Relaxed point defects in CuIn2LiZn4Te8 (P-42m)

Each is one defect in a periodic cell, named by the atoms that it adds and removes. Nearby atoms may have rearranged, and its site needn't be the most stable one. Unless it was free, the lattice is the bulk crystal's, which may come from another functional.

One interstitial H atom (Cu4HIn8Li4Te32Zn16, charge +1), relaxed in r2SCAN+rVV10:
65
Lattice="12.3432 0 0 0 12.3432 0 0 0 12.3877" pbc="T T T"
In 9.229 3.093 0.006
Cu -0.001 6.179 0.005
Cu 6.184 6.177 0.004
In 3.104 9.222 0.003
Cu 6.188 12.333 -0.001
H 0.757 0.665 0.658
Te 10.858 4.754 1.55
Te 4.738 10.88 1.545
Te 7.607 1.45 1.561
Te 4.74 4.747 1.581
Te 1.446 7.616 1.562
Te 7.614 7.627 1.563
Te 10.856 10.866 1.604
Te 1.648 1.677 1.775
Zn 9.231 0.023 3.063
Zn 6.173 3.077 3.062
Zn 12.206 3.19 3.148
Zn 3.094 6.194 3.06
Zn 9.242 6.195 3.069
Zn 0.003 9.221 3.062
Zn 6.166 9.24 3.062
Zn 3.198 12.252 3.145
Te 1.603 4.584 4.547
Te 7.772 4.569 4.536
Te 1.59 10.731 4.538
Te 7.776 10.733 4.532
Te 4.585 1.607 4.594
Te 10.707 1.604 4.59
Te 4.561 7.783 4.576
Te 10.731 7.781 4.575
Li 3.072 3.107 6.21
Li 9.229 3.12 6.22
In 6.181 6.164 6.189
In 12.34 6.174 6.2
Li 3.072 9.28 6.209
Li 9.238 9.274 6.213
In 0.007 12.334 6.194
In 6.204 12.32 6.2
Te 1.599 1.602 7.834
Te 7.774 1.599 7.841
Te 4.574 4.575 7.842
Te 10.745 4.581 7.846
Te 1.602 7.772 7.832
Te 7.771 7.766 7.843
Te 4.586 10.739 7.839
Te 10.744 10.747 7.842
Zn 3.109 0.016 9.292
Zn 0.021 3.101 9.306
Zn 6.187 3.093 9.317
Zn 3.096 6.183 9.318
Zn 9.255 6.172 9.333
Zn 6.179 9.247 9.33
Zn 12.33 9.233 9.309
Zn 9.241 12.331 9.315
Te 4.754 1.424 10.808
Te 10.865 1.49 10.793
Te 7.608 4.736 10.832
Te 1.426 4.755 10.822
Te 4.737 7.607 10.823
Te 10.901 7.614 10.826
Te 1.496 10.861 10.788
Te 7.615 10.897 10.832
Cu 12.044 12.03 12.099
In 3.199 3.189 12.266
In 9.246 9.236 12.37

One interstitial H atom (Cu4HIn8Li4Te32Zn16, charge -1), loosely relaxed in r2SCAN+rVV10:
65
Lattice="12.3432 0 0 0 12.3432 0 0 0 12.3877" pbc="T T T"
In 3.199 9.305 0.042
Cu 6.148 12.244 0.042
Te 7.651 1.423 1.504
Te 1.391 1.495 1.509
Te 4.744 4.721 1.543
Te 10.846 4.794 1.493
Te 1.484 7.611 1.493
Te 7.602 7.649 1.53
Te 10.909 10.868 1.535
Te 4.602 11.021 1.673
Zn 6.119 9.335 2.945
Zn 6.266 3.102 2.981
Zn 12.268 3.134 2.969
Zn 3.104 6.197 3.027
Zn 9.251 6.231 3.029
Zn 0.015 9.201 2.998
Zn 9.273 12.324 3.027
Zn 2.483 0.65 3.743
Te 10.704 1.622 4.504
Te 1.596 4.58 4.463
Te 7.831 4.581 4.509
Te 4.604 7.776 4.526
Te 1.642 10.597 4.509
Te 7.816 10.682 4.495
Te 4.772 1.657 4.589
Te 10.747 7.784 4.551
H 1.56 1.423 4.845
In 0.231 0.149 6.005
Li 2.978 2.954 6.09
In 0.038 6.159 6.147
Li 9.252 3.079 6.205
In 6.18 6.135 6.151
Li 3.123 9.224 6.22
Li 9.31 9.303 6.236
In 6.27 12.284 6.18
Te 4.534 4.542 7.769
Te 10.78 4.564 7.818
Te 1.604 7.752 7.832
Te 7.78 7.753 7.802
Te 4.601 10.751 7.831
Te 10.849 10.857 7.752
Te 7.795 1.579 7.858
Te 1.654 1.591 7.96
Zn 0.017 3.082 9.348
Zn 6.142 3.076 9.281
Zn 3.113 6.153 9.307
Zn 9.272 6.16 9.294
Zn 6.196 9.238 9.311
Zn 12.332 9.304 9.255
Zn 9.308 12.297 9.306
Zn 3.126 12.31 9.392
Te 4.773 1.429 10.847
Te 10.914 1.431 10.817
Te 1.473 4.727 10.829
Te 7.61 4.719 10.783
Te 4.738 7.616 10.803
Te 10.908 7.638 10.764
Te 1.477 10.846 10.834
Te 7.623 10.892 10.816
In 9.265 3.08 12.336
Cu 0.009 6.194 12.325
In 9.267 9.242 12.348
Cu 0.019 12.298 12.35
In 3.114 3.067 12.378
Cu 6.192 6.165 12.353

One interstitial H atom (Cu4HIn8Li4Te32Zn16, atomic moments summing to 0.6 μB), relaxed in r2SCAN+rVV10:
65
Lattice="12.3432 0 0 0 12.3432 0 0 0 12.3877" pbc="T T T"
Cu 12.16 0.23 0.16
H 11.244 1.171 1.019
Te 7.663 1.424 1.545
Te 10.943 4.698 1.543
Te 1.494 7.593 1.545
Te 4.78 10.863 1.539
Te 1.598 1.486 1.603
Te 4.776 4.731 1.563
Te 7.643 7.594 1.566
Te 10.882 10.796 1.586
Zn 6.22 3.064 3.036
Zn 9.314 6.149 3.033
Zn 0.05 3.071 3.052
Zn 3.138 6.166 3.056
Zn 0.046 9.195 3.051
Zn 6.201 9.224 3.061
Zn 3.197 12.312 3.058
Zn 9.287 12.314 3.052
Te 10.778 1.586 4.538
Te 1.632 4.587 4.546
Te 7.824 4.551 4.524
Te 1.654 10.716 4.501
Te 7.777 10.736 4.549
Te 4.6 1.616 4.558
Te 4.594 7.769 4.579
Te 10.757 7.771 4.556
Li 3.107 3.112 6.2
Li 9.293 3.072 6.191
In 6.218 6.143 6.177
In 0.038 6.195 6.191
Li 9.247 9.245 6.195
Li 3.093 9.264 6.217
In 0.051 12.312 6.151
In 6.168 12.329 6.195
Te 1.643 1.575 7.807
Te 7.781 1.591 7.813
Te 4.605 4.574 7.847
Te 10.776 4.584 7.812
Te 7.783 7.757 7.849
Te 10.788 10.712 7.799
Te 1.615 7.792 7.872
Te 4.564 10.749 7.869
Zn 9.251 12.286 9.243
Zn 0.065 3.11 9.252
Zn 6.21 3.078 9.329
Zn 9.279 6.149 9.325
Zn 3.115 6.175 9.328
Zn 6.179 9.247 9.326
Zn 0.028 9.296 9.373
Zn 3.06 12.329 9.374
Te 10.879 1.473 10.656
Te 4.769 1.422 10.807
Te 1.487 4.708 10.819
Te 7.644 4.718 10.843
Te 4.729 7.631 10.835
Te 10.937 7.591 10.808
Te 7.655 10.874 10.816
Te 1.35 11.01 10.952
In 9.32 3.042 12.366
In 3.181 3.097 12.36
Cu 0.043 6.149 12.37
Cu 6.198 6.179 12.371
In 9.276 9.193 12.362
In 3.074 9.286 12.373
Cu 6.219 12.321 12.366
